Relaxed structures from a DFT study of interstitial Cl at the Cd core of the 30° Shockley partial in CdTe (F-43m)

They can include metastable forms and reference structures, such as a clean host or a free molecule. Learned potentials proposed many of the starting structures, and made any amorphous part.

The defect in the dipole's cell (Cd288ClTe288, charge +1), relaxed in r2SCAN:
577
Lattice="24.8616 -22.7179 1.0841 23.4425 22.7179 -1.3517 0 0 18.5481" pbc="T T T"
Cd 33.173 11.824 -0.674
Cd 30.545 8.033 -0.565
Te 30.509 10.865 -0.555
Te 27.878 7.08 -0.479
Cd 22.48 8.003 -0.471
Te 22.472 10.846 -0.494
Cd 17.1 11.756 -0.549
Cd 25.149 11.8 -0.492
Te 17.147 14.606 -0.521
Cd 27.845 15.603 -0.49
Te 25.172 14.641 -0.45
Cd 19.833 15.558 -0.448
Te 27.903 18.443 -0.389
Te 19.912 18.403 -0.34
Cd 22.599 19.376 -0.326
Cd 31.104 -3.328 0.062
Te 36.637 -4.177 0.167
Cd 36.61 -7.053 0.297
Cd 14.978 -3.343 0.33
Te 17.765 -8.04 0.353
Cd 12.399 -7.159 0.622
Cd 39.356 -3.383 0.624
Te 12.361 -4.345 0.739
Te 9.719 -8.068 0.754
Cd 7.132 -3.307 0.893
Te 47.712 -0.504 0.936
Cd 45.072 0.473 1.026
Te 7.283 -0.465 1.068
Te 39.631 -0.517 1.055
Cd 4.627 0.514 1.112
Te 4.89 3.342 1.342
Cd 7.591 4.282 1.369
Cd 39.975 4.375 1.363
Te 7.661 7.126 1.445
Te 39.929 7.182 1.432
Cd 10.367 8.025 1.542
Cd 37.245 0.774 1.551
Te 13.125 3.208 1.634
Te 37.265 3.527 1.641
Cd 34.51 8.146 1.64
Cd 13.073 11.826 1.621
Te 15.765 7.071 1.713
Te 34.517 10.957 1.659
Cd 15.775 4.225 1.774
Cd 31.91 4.289 1.824
Te 31.878 7.116 1.771
Cd 18.456 7.989 1.808
Cd 26.514 8.024 1.832
Te 18.456 10.836 1.775
Te 26.493 10.861 1.825
Cd 21.138 11.781 1.831
Cd 29.164 11.818 1.765
Te 29.172 14.654 1.822
Te 21.233 3.294 1.897
Te 29.277 3.295 1.928
Cd 23.91 4.235 1.923
Te 23.841 7.073 1.852
Te 21.174 14.626 1.87
Cd 23.854 15.584 1.883
Te 23.929 18.426 1.985
Cd 26.605 19.405 1.95
Te 18.748 -0.492 2.087
Te 26.832 -0.49 2.136
Te 34.856 -0.489 2.102
Cd 13.642 0.391 2.127
Cd 21.419 0.463 2.08
Cd 29.491 0.468 2.105
Cd 27.044 -3.322 2.336
Te 24.369 -4.255 2.351
Te 32.498 -4.242 2.403
Cd 18.992 -3.315 2.401
Cd 35.196 -3.345 2.449
Cd 24.433 -18.439 2.477
Te 24.488 -15.601 2.549
Cd 27.168 -14.649 2.516
Te 27.185 -11.807 2.523
Cd 29.868 -10.867 2.534
Te 21.781 -8.029 2.534
Te 29.856 -8.02 2.474
Cd 24.456 -7.091 2.468
Cd 32.544 -7.099 2.526
Te 21.758 -19.411 2.561
Cd 19.175 -14.624 2.644
Te 35.249 -11.835 2.605
Cd 21.823 -10.863 2.574
Te 37.953 -8.026 2.634
Te 16.354 -4.294 2.611
Te 19.146 -11.799 2.682
Cd 16.417 -7.12 2.678
Cd 13.771 -10.887 2.862
Te 13.756 -8.067 2.923
Cd 40.656 -7.142 2.862
Te 40.721 -4.284 2.953
Cd 8.397 -7.099 3.077
Cd 43.434 -3.358 3.056
Cd 11.092 -3.291 3.077
Te 8.428 -4.27 3.197
Te 11.163 -0.472 3.267
Te 43.637 -0.511 3.283
Cd 41.013 0.512 3.361
Cd 8.558 0.574 3.386
Te 3.39 -0.474 3.472
Cd 0.73 0.483 3.53
Te 41.208 3.324 3.667
Te 8.953 3.372 3.693
Cd 38.582 8.101 3.763
Cd 11.706 4.248 3.861
Cd 35.839 4.417 3.939
Te 11.702 7.092 3.884
Te 35.886 7.219 3.931
Cd 14.401 8.002 4.025
Te 14.412 10.861 3.954
Cd 33.153 11.884 3.974
Te 17.215 3.31 4.109
Te 19.822 7.082 4.14
Cd 30.512 8.059 4.081
Te 30.502 10.889 4.084
Cd 17.102 11.782 4.084
Te 17.139 14.634 4.098
Te 33.258 3.335 4.152
Cd 19.895 4.247 4.217
Cd 27.91 4.255 4.227
Te 27.855 7.087 4.158
Cd 22.505 8.015 4.178
Te 22.485 10.855 4.155
Cd 25.164 11.803 4.154
Te 25.184 14.644 4.2
Cd 19.83 15.567 4.185
Cd 27.858 15.607 4.155
Te 25.254 3.292 4.258
Te 19.904 18.414 4.288
Te 27.918 18.448 4.263
Cd 22.593 19.378 4.306
Te 22.767 -0.487 4.424
Te 30.843 -0.496 4.438
Cd 25.432 0.461 4.415
Cd 33.464 0.526 4.391
Te 14.936 -0.5 4.548
Cd 17.555 0.51 4.459
Te 20.336 -4.258 4.728
Te 28.414 -4.254 4.667
Cd 23.002 -3.314 4.657
Cd 31.097 -3.329 4.704
Te 25.752 -19.397 4.793
Cd 28.436 -18.435 4.764
Te 28.507 -15.594 4.833
Cd 25.835 -10.871 4.84
Te 25.808 -8.031 4.789
Cd 28.487 -7.096 4.785
Te 36.63 -4.185 4.812
Cd 20.449 -18.436 4.882
Cd 23.154 -14.652 4.87
Cd 31.197 -14.654 4.859
Te 23.157 -11.815 4.889
Te 31.221 -11.806 4.856
Cd 33.917 -10.886 4.927
Te 33.92 -8.023 4.855
Cd 20.425 -7.093 4.85
Cd 36.605 -7.063 4.936
Cd 15.03 -3.301 4.929
Te 20.476 -15.604 4.957
Cd 17.799 -10.871 5.009
Te 17.76 -8.043 4.997
Te 15.12 -11.799 5.172
Cd 12.417 -7.133 5.251
Te 12.413 -4.312 5.343
Cd 39.344 -3.368 5.266
Te 9.726 -8.017 5.393
Cd 7.147 -3.296 5.536
Te 47.642 -0.496 5.539
Te 39.607 -0.504 5.642
Cd 44.986 0.471 5.606
Cd 12.472 0.398 5.681
Te 7.384 -0.458 5.76
Cd 4.711 0.498 5.815
Te 4.911 3.334 5.999
Cd 7.612 4.275 6.026
Cd 39.962 4.364 6.001
Te 7.67 7.118 6.102
Te 39.925 7.172 6.068
Cd 37.227 0.773 6.22
Te 13.021 3.206 6.168
Te 37.245 3.528 6.227
Cd 10.381 7.999 6.231
Cd 34.495 8.168 6.223
Te 15.735 7.005 6.35
Te 34.513 10.975 6.277
Cd 13.068 11.825 6.261
Cd 15.735 4.128 6.381
Cd 31.876 4.304 6.446
Te 31.868 7.128 6.394
Cd 18.416 7.972 6.445
Te 18.439 10.826 6.408
Cd 29.173 11.82 6.42
Te 23.854 7.074 6.502
Cd 26.528 8.022 6.492
Te 26.503 10.86 6.472
Cd 21.121 11.779 6.47
Te 21.157 14.627 6.509
Te 29.182 14.656 6.468
Cd 23.838 15.583 6.519
Te 21.253 3.294 6.553
Te 29.251 3.297 6.55
Cd 23.928 4.237 6.587
Te 23.907 18.426 6.624
Cd 26.585 19.398 6.587
Te 26.775 -0.5 6.748
Te 34.835 -0.499 6.716
Cd 29.419 0.469 6.703
Te 18.827 -0.497 6.795
Cd 21.486 0.468 6.77
Te 24.359 -4.261 6.98
Te 32.488 -4.245 7.042
Cd 18.989 -3.333 7.05
Cd 27.034 -3.328 6.974
Cd 24.416 -18.443 7.113
Cd 27.158 -14.651 7.148
Te 29.851 -8.024 7.11
Cd 24.449 -7.098 7.103
Cd 35.187 -3.356 7.098
Te 21.74 -19.417 7.192
Te 24.478 -15.606 7.184
Te 27.179 -11.809 7.159
Cd 21.82 -10.865 7.211
Cd 29.863 -10.87 7.166
Te 21.774 -8.032 7.169
Cd 32.539 -7.101 7.16
Cd 19.17 -14.631 7.287
Te 35.251 -11.855 7.257
Te 19.144 -11.806 7.32
Te 37.952 -8.032 7.27
Cd 16.414 -7.096 7.317
Te 16.34 -4.274 7.259
Cd 13.77 -10.873 7.502
Cd 40.653 -7.139 7.495
Te 13.753 -8.052 7.562
Te 40.715 -4.285 7.581
Cd 8.408 -7.096 7.738
Cd 43.426 -3.356 7.691
Cd 11.13 -3.337 7.683
Te 8.449 -4.264 7.841
Te 43.65 -0.516 7.911
Cd 41.025 0.482 7.973
Te 11.404 -0.554 8.058
Te 3.303 -0.475 8.081
Cd 0.636 0.484 8.148
Cd 8.718 0.503 8.111
Te 8.977 3.32 8.348
Te 41.197 3.303 8.293
Cd 38.585 8.094 8.405
Cd 11.741 4.099 8.533
Cd 35.771 4.526 8.465
Te 11.722 6.988 8.544
Te 35.861 7.304 8.534
Te 14.406 10.852 8.59
Cd 33.174 11.825 8.638
Te 17.153 3.275 8.749
Te 33.229 3.349 8.75
Cd 14.39 7.992 8.651
Cd 30.543 8.037 8.745
Te 30.509 10.868 8.733
Cd 17.094 11.787 8.717
Te 17.13 14.64 8.735
Cd 19.848 4.209 8.846
Te 19.802 7.053 8.766
Te 27.879 7.076 8.809
Cd 22.484 8 8.812
Te 22.476 10.843 8.787
Cd 25.153 11.797 8.79
Te 25.174 14.639 8.832
Cd 19.818 15.585 8.825
Cd 27.848 15.6 8.793
Cd 33.321 0.533 8.923
Te 25.29 3.292 8.912
Cd 27.956 4.242 8.9
Te 19.883 18.431 8.938
Te 27.906 18.44 8.893
Cd 22.575 19.389 8.945
Te 14.681 -0.598 9.03
Te 30.733 -0.517 9.038
Cd 17.363 0.455 9.029
Te 22.829 -0.489 9.094
Cd 25.494 0.463 9.093
Te 28.401 -4.266 9.303
Cd 23.015 -3.321 9.298
Cd 31.088 -3.339 9.349
Te 25.725 -19.4 9.432
Cd 28.41 -18.436 9.394
Te 25.799 -8.037 9.426
Cd 28.479 -7.106 9.423
Te 20.35 -4.262 9.371
Te 36.637 -4.205 9.438
Cd 20.429 -18.449 9.52
Te 28.49 -15.596 9.466
Cd 23.146 -14.658 9.509
Cd 31.175 -14.646 9.49
Te 23.152 -11.82 9.527
Te 31.212 -11.802 9.491
Cd 25.83 -10.877 9.479
Te 33.914 -8.018 9.49
Cd 20.429 -7.096 9.493
Te 20.471 -15.614 9.596
Cd 17.798 -10.87 9.645
Cd 33.905 -10.873 9.555
Te 17.763 -8.043 9.627
Cd 36.605 -7.073 9.573
Cd 14.98 -3.342 9.608
Te 15.123 -11.8 9.804
Cd 12.4 -7.158 9.903
Cd 39.342 -3.327 9.886
Te 9.721 -8.067 10.042
Te 12.364 -4.345 10.016
Cd 7.135 -3.31 10.175
Te 39.556 -0.492 10.197
Te 47.605 -0.486 10.196
Te 7.282 -0.468 10.347
Cd 44.928 0.456 10.293
Cd 4.627 0.511 10.395
Cd 37.065 0.744 10.608
Te 4.893 3.338 10.623
Cd 7.593 4.282 10.646
Cd 39.881 4.317 10.615
Te 37.163 3.555 10.672
Te 7.661 7.124 10.721
Te 39.918 7.143 10.702
Cd 10.367 8.024 10.816
Te 13.127 3.208 10.909
Cd 34.556 8.079 10.949
Te 34.531 10.904 10.943
Cd 13.07 11.829 10.899
Cd 15.776 4.228 11.049
Te 15.764 7.074 10.988
Te 18.451 10.848 11.038
Cd 31.971 4.261 11.14
Te 23.847 7.069 11.134
Te 31.901 7.091 11.052
Cd 18.453 8.001 11.077
Cd 26.522 8.018 11.123
Te 26.497 10.856 11.106
Cd 21.132 11.795 11.101
Cd 29.168 11.813 11.057
Te 21.163 14.639 11.137
Te 29.174 14.649 11.104
Te 34.674 -0.561 11.178
Te 21.24 3.292 11.178
Te 29.318 3.286 11.215
Cd 23.92 4.231 11.216
Cd 23.844 15.595 11.152
Cd 26.593 19.41 11.221
Te 23.914 18.437 11.252
Te 18.754 -0.493 11.366
Te 26.841 -0.491 11.423
Cd 13.643 0.391 11.404
Cd 21.427 0.461 11.367
Cd 29.51 0.457 11.417
Te 24.366 -4.259 11.626
Cd 27.041 -3.323 11.614
Te 29.841 -8.037 11.748
Cd 24.451 -7.095 11.744
Te 32.475 -4.273 11.679
Cd 35.17 -3.351 11.694
Cd 18.992 -3.317 11.678
Te 21.709 -19.423 11.84
Cd 24.387 -18.451 11.756
Te 24.47 -15.613 11.823
Cd 27.151 -14.661 11.791
Te 27.174 -11.819 11.798
Cd 21.815 -10.871 11.85
Cd 29.857 -10.882 11.809
Te 21.777 -8.036 11.81
Cd 32.529 -7.122 11.803
Cd 19.151 -14.64 11.922
Te 35.248 -11.837 11.879
Te 37.949 -8.024 11.914
Te 16.355 -4.299 11.888
Te 19.139 -11.812 11.956
Cd 16.415 -7.125 11.954
Cd 13.771 -10.901 12.142
Cd 40.646 -7.115 12.13
Te 13.756 -8.079 12.199
Te 40.7 -4.262 12.216
Cd 43.404 -3.286 12.331
Cd 8.401 -7.106 12.368
Cd 11.094 -3.294 12.354
Te 8.431 -4.276 12.478
Te 11.164 -0.474 12.541
Te 43.456 -0.45 12.545
Te 3.35 -0.468 12.736
Cd 40.668 0.457 12.73
Cd 8.56 0.575 12.66
Cd 0.677 0.476 12.776
Te 41.108 3.283 12.938
Te 8.956 3.372 12.968
Cd 38.572 8.07 13.036
Cl 37.571 0.997 13.093
Cd 11.708 4.249 13.136
Cd 36.034 4.211 13.217
Te 11.702 7.093 13.159
Te 35.924 7.08 13.211
Te 14.41 10.864 13.231
Cd 14.4 8.005 13.299
Cd 33.176 11.844 13.259
Te 17.213 3.309 13.382
Te 33.362 3.284 13.424
Te 19.818 7.085 13.408
Te 27.878 7.075 13.439
Cd 22.501 8.02 13.448
Cd 30.545 8.032 13.369
Te 22.48 10.86 13.422
Te 30.515 10.867 13.365
Cd 17.101 11.787 13.351
Cd 25.158 11.809 13.424
Te 17.133 14.637 13.361
Cd 27.852 15.612 13.427
Te 25.286 3.292 13.542
Cd 27.955 4.24 13.519
Cd 19.892 4.251 13.489
Te 25.178 14.649 13.466
Cd 19.818 15.588 13.451
Te 19.884 18.434 13.546
Te 27.913 18.452 13.53
Cd 33.601 0.463 13.617
Cd 22.576 19.392 13.572
Te 22.79 -0.482 13.707
Te 30.912 -0.488 13.724
Cd 17.553 0.509 13.733
Cd 25.461 0.459 13.713
Te 14.935 -0.503 13.826
Te 28.415 -4.255 13.942
Cd 23.006 -3.311 13.934
Cd 28.418 -18.438 14.034
Te 20.34 -4.259 14.003
Cd 31.096 -3.319 13.978
Te 25.734 -19.404 14.058
Te 28.5 -15.597 14.104
Cd 23.129 -14.667 14.144
Cd 31.191 -14.656 14.133
Te 31.22 -11.808 14.13
Cd 25.826 -10.877 14.114
Te 25.805 -8.035 14.064
Te 33.924 -8.024 14.129
Cd 20.424 -7.094 14.125
Cd 28.484 -7.097 14.06
Te 36.63 -4.156 14.075
Cd 20.346 -18.473 14.152
Te 20.455 -15.631 14.228
Te 23.149 -11.826 14.163
Cd 33.916 -10.886 14.201
Cd 36.602 -7.03 14.206
Cd 15.029 -3.305 14.203
Cd 17.794 -10.881 14.284
Te 17.76 -8.051 14.272
Te 15.122 -11.824 14.446
Cd 12.415 -7.141 14.526
Te 12.413 -4.32 14.618
Cd 39.363 -3.403 14.577
Te 9.733 -8.05 14.672
Cd 7.142 -3.293 14.807
Te 47.6 -0.483 14.798
Cd 44.918 0.454 14.818
Te 7.373 -0.455 15.026
Cd 12.47 0.396 14.955
Cd 4.698 0.499 15.069
Te 39.855 -0.644 15.24
Te 4.907 3.334 15.263
Cd 7.608 4.276 15.297
Cd 39.92 4.352 15.284
Te 39.936 7.168 15.348
Te 13.02 3.204 15.442
Te 7.668 7.118 15.375
Cd 10.379 7.999 15.505
Cd 34.56 8.075 15.493
Cd 13.062 11.832 15.534
Cd 37.421 0.683 15.627
Te 15.734 7.004 15.622
Te 34.533 10.901 15.553
Te 37.258 3.503 15.691
Cd 15.733 4.128 15.654
Cd 31.982 4.249 15.715
Te 31.908 7.083 15.672
Cd 18.413 7.971 15.714
Te 18.436 10.825 15.675
Te 26.5 10.862 15.739
Cd 21.117 11.781 15.737
Cd 29.172 11.819 15.683
Te 29.18 14.655 15.735
Te 21.253 3.297 15.821
Te 29.323 3.291 15.833
Cd 23.928 4.241 15.849
Te 23.853 7.077 15.769
Cd 26.528 8.025 15.753
Te 21.154 14.629 15.767
Cd 23.834 15.587 15.786
Te 23.905 18.43 15.882
Cd 26.582 19.403 15.854
Te 26.842 -0.485 16.036
Te 34.907 -0.47 16.037
Cd 21.486 0.471 16.04
Cd 29.51 0.46 16.003
Te 18.828 -0.498 16.068
Cd 27.045 -3.316 16.247
Te 24.369 -4.253 16.255
Te 32.498 -4.245 16.31
Cd 18.989 -3.334 16.323
Te 21.707 -19.427 16.443
Cd 24.383 -18.45 16.37
Cd 27.151 -14.653 16.418
Te 27.179 -11.811 16.431
Cd 29.861 -10.869 16.439
Te 21.779 -8.027 16.443
Te 29.854 -8.023 16.383
Cd 24.454 -7.09 16.377
Cd 32.542 -7.097 16.429
Cd 35.186 -3.307 16.358
Te 24.472 -15.611 16.452
Te 35.248 -11.855 16.533
Cd 21.822 -10.861 16.484
Te 37.947 -8.025 16.541
Te 16.34 -4.278 16.533
Cd 19.173 -14.631 16.556
Te 19.149 -11.805 16.594
Cd 16.412 -7.102 16.59
Cd 13.769 -10.887 16.768
Te 13.752 -8.065 16.835
Cd 40.664 -7.194 16.789
Te 40.741 -4.35 16.891
Cd 8.406 -7.097 16.998
Cd 43.432 -3.368 16.977
Cd 11.126 -3.338 16.954
Te 8.445 -4.265 17.108
Te 43.783 -0.539 17.244
Te 11.397 -0.556 17.329
Te 3.306 -0.471 17.343
Cd 0.638 0.488 17.386
Cd 8.712 0.504 17.377
Cd 41.21 0.525 17.444
Te 8.974 3.321 17.618
Te 41.232 3.342 17.591
Cd 38.589 8.101 17.666
Cd 11.739 4.097 17.806
Te 11.719 6.986 17.817
Cd 35.846 4.476 17.917
Te 35.883 7.265 17.866
Cd 14.388 7.988 17.924
Te 14.404 10.848 17.861
Te 17.15 3.274 18.02
Te 19.799 7.054 18.036
Te 33.283 3.33 18.084
Cd 19.844 4.21 18.113
Cd 27.956 4.247 18.135
Te 25.291 3.296 18.173
Te 14.677 -0.599 18.3
Cd 17.358 0.454 18.298
Cd 25.499 0.467 18.348
Cd 33.481 0.511 18.295
Te 22.833 -0.485 18.361
Te 30.852 -0.495 18.354
Te 20.353 -4.259 18.644
Te 28.417 -4.252 18.577
Cd 23.018 -3.317 18.57
Te 25.722 -19.396 18.683
Cd 28.408 -18.433 18.657
Te 28.492 -15.593 18.735
Te 25.809 -8.026 18.699
Cd 28.49 -7.094 18.695
Cd 20.466 -18.433 18.792
Cd 23.163 -14.647 18.782
Cd 31.176 -14.641 18.763
Te 23.161 -11.81 18.8
Te 31.216 -11.795 18.764
Cd 25.839 -10.867 18.752
Cd 33.908 -10.864 18.83
Te 33.921 -8.007 18.762
Cd 20.431 -7.092 18.765
Te 20.488 -15.601 18.869
Cd 17.801 -10.867 18.917
Te 15.125 -11.795 19.079
